Relaxed structures from a DFT study of N on O's site next to N on O's site in HfSiO4 (I41/amd)

They can include metastable forms, forms that only their symmetry keeps from distorting, and reference structures, such as a clean host or a free molecule. Many lattices were held, and may come from another functional. Learned potentials proposed many of the starting structures, and made any amorphous part.

A supercell with the defect (30 Hf, 2 N, 118 O and 30 Si atoms), relaxed in r2SCAN:
180
Lattice="9.8718 3.2906 8.9562 3.2906 -9.8718 -8.9562 -3.2906 9.8718 -8.9562" pbc="T T T"
O -0.004 0.427 -16.768
Si -0.006 1.641 -15.681
O 1.214 -1.639 -15.259
O 1.207 1.637 -14.598
Hf 3.293 1.643 -14.179
O 3.289 -0.431 -13.764
O -0.027 3.728 -13.11
Si 3.283 -1.645 -12.684
Hf 0.008 1.655 -12.691
O 2.078 -4.94 -12.268
O 2.079 1.645 -12.274
O 4.515 1.639 -12.278
O 4.489 -1.666 -11.598
O 2.065 -1.641 -11.61
Si 3.293 -4.945 -11.191
Si 3.302 1.641 -11.2
Hf -0.031 4.942 -11.192
O -0.008 0.43 -10.779
O 6.546 0.396 -10.762
O 6.688 2.818 -10.821
O 0.004 2.861 -10.79
O 3.299 -6.164 -10.115
O 3.285 -3.732 -10.109
O 3.292 0.427 -10.117
O 3.297 2.857 -10.121
Hf 3.286 -8.252 -9.716
Hf 3.285 -1.65 -9.702
Si 6.6 1.625 -9.712
Si 0.004 1.65 -9.706
Hf 3.284 4.932 -9.706
O 1.212 -1.675 -9.289
O 5.354 -1.663 -9.27
O -1.209 4.916 -9.275
O 1.219 4.94 -9.284
O 5.371 4.908 -9.296
O 5.362 -4.948 -8.612
O 7.801 1.608 -8.616
O 1.223 1.663 -8.631
O 5.377 1.678 -8.638
O -1.207 8.266 -8.626
Hf 3.292 -4.937 -8.211
Si 6.562 -1.647 -8.182
Hf 3.298 1.649 -8.217
Si 0.007 4.94 -8.205
Si 6.581 4.92 -8.213
O 3.276 -7.01 -7.795
O 3.293 -2.86 -7.798
O 3.297 -0.428 -7.798
O 3.294 3.723 -7.793
O 3.305 6.152 -7.8
O 6.567 -2.864 -7.107
O 6.553 -0.427 -7.11
O 0.012 3.728 -7.123
O 6.591 3.729 -7.116
O 6.572 6.148 -7.133
O -0.005 6.157 -7.13
Hf 6.571 -4.938 -6.704
Si 3.307 -1.644 -6.721
Hf 0 1.664 -6.729
Hf 6.585 1.651 -6.718
Si 3.3 4.941 -6.717
Hf -0.001 8.232 -6.715
O 2.03 -4.876 -6.298
O 4.475 -4.935 -6.299
O 2.075 1.642 -6.302
O 4.509 1.66 -6.312
O 8.654 1.654 -6.3
O 2.073 8.207 -6.305
O 4.496 8.251 -6.329
O 8.655 -1.651 -5.624
O 2.097 -1.643 -5.64
O 4.519 -1.644 -5.641
O 2.085 4.944 -5.638
O 4.52 4.955 -5.64
O 8.646 4.95 -5.647
Si 3.254 -4.922 -5.224
Hf 6.583 -1.639 -5.211
Si 3.297 1.656 -5.229
Si 9.871 1.65 -5.225
Hf 0.007 4.947 -5.222
Hf 6.583 4.981 -5.208
Si 3.291 8.217 -5.229
O 6.566 -6.152 -4.81
O 6.577 -3.723 -4.802
O -0.035 0.471 -4.809
O 6.584 0.456 -4.81
O 0.009 2.884 -4.809
O 6.581 2.903 -4.801
O -0.007 7.014 -4.808
O 6.564 7.271 -4.849
O 9.869 -3.733 -4.15
O 3.296 2.874 -4.153
O 3.305 7.002 -4.15
O 3.264 -3.714 -4.137
O 3.316 0.445 -4.148
O 9.873 0.433 -4.148
O 9.864 2.867 -4.147
O 3.239 9.417 -4.143
Si 6.569 -4.94 -3.727
Hf 9.878 -1.652 -3.736
Hf 3.314 -1.631 -3.731
Si 0 1.677 -3.727
Si 6.584 1.673 -3.735
Hf 3.289 4.942 -3.725
Si 6.474 8.356 -3.622
O 5.385 -1.644 -3.32
O 7.808 -1.64 -3.311
O 1.325 -1.506 -3.258
O 1.217 4.94 -3.315
O 5.377 4.997 -3.322
O 7.791 4.995 -3.333
O 7.793 -4.953 -2.656
O 5.354 -4.939 -2.65
O 1.218 1.647 -2.655
O 5.37 1.663 -2.655
O 7.799 1.655 -2.656
O 7.763 8.225 -2.62
O 5.327 8.075 -2.513
Hf 9.872 -4.957 -2.251
Si 6.592 -1.646 -2.236
Hf 3.297 1.644 -2.241
Hf 9.867 1.643 -2.242
Si 6.589 4.958 -2.235
Hf 3.269 8.213 -2.208
O 3.302 -2.857 -1.814
O 9.87 -2.878 -1.841
O 3.359 -0.413 -1.81
O 9.875 -0.439 -1.838
O 3.3 3.718 -1.822
O 3.262 6.141 -1.813
O 6.585 -2.864 -1.163
O 6.579 -0.43 -1.161
O 6.589 3.719 -1.187
O 6.607 6.132 -1.117
O 6.708 10.267 -1.1
Si 9.872 -1.66 -0.775
Hf 6.574 1.648 -0.755
Si 3.303 -1.635 -0.746
Si 3.286 4.927 -0.737
Hf 6.575 8.2 -0.694
O 11.086 -4.94 -0.333
O 2.068 1.63 -0.334
O 8.653 1.613 -0.327
O 4.5 1.656 -0.332
O 4.497 8.235 -0.274
O 4.508 -1.654 0.343
O 8.654 -1.66 0.305
O 11.08 -1.669 0.313
O 4.501 4.939 0.34
O 8.663 4.944 0.333
Hf 6.566 -1.641 0.743
Si 3.284 1.645 0.746
Si 9.871 1.625 0.746
Hf 6.581 4.93 0.747
Hf 6.586 11.503 0.742
O 6.554 2.863 1.128
O 6.569 0.433 1.152
O 6.581 7.002 1.19
O 6.583 9.44 1.197
O 3.295 0.432 1.827
O 3.278 2.86 1.825
O 9.884 2.88 1.774
O 9.884 0.415 1.855
Hf 9.843 -1.669 2.156
Si 6.565 1.659 2.22
Si 6.582 8.221 2.261
O 7.795 4.934 2.645
O 5.361 4.915 2.66
O 5.358 1.635 3.307
O 7.783 1.722 3.275
O 7.801 8.22 3.332
Hf 9.901 1.741 3.682
Si 6.584 4.921 3.729
N 9.427 0.011 4.69
O 6.606 3.708 4.812
Hf 6.615 1.603 5.187
N 8.777 1.131 5.511
O 8.657 4.959 6.305
Si 9.954 1.553 6.707
O 9.78 2.816 7.74
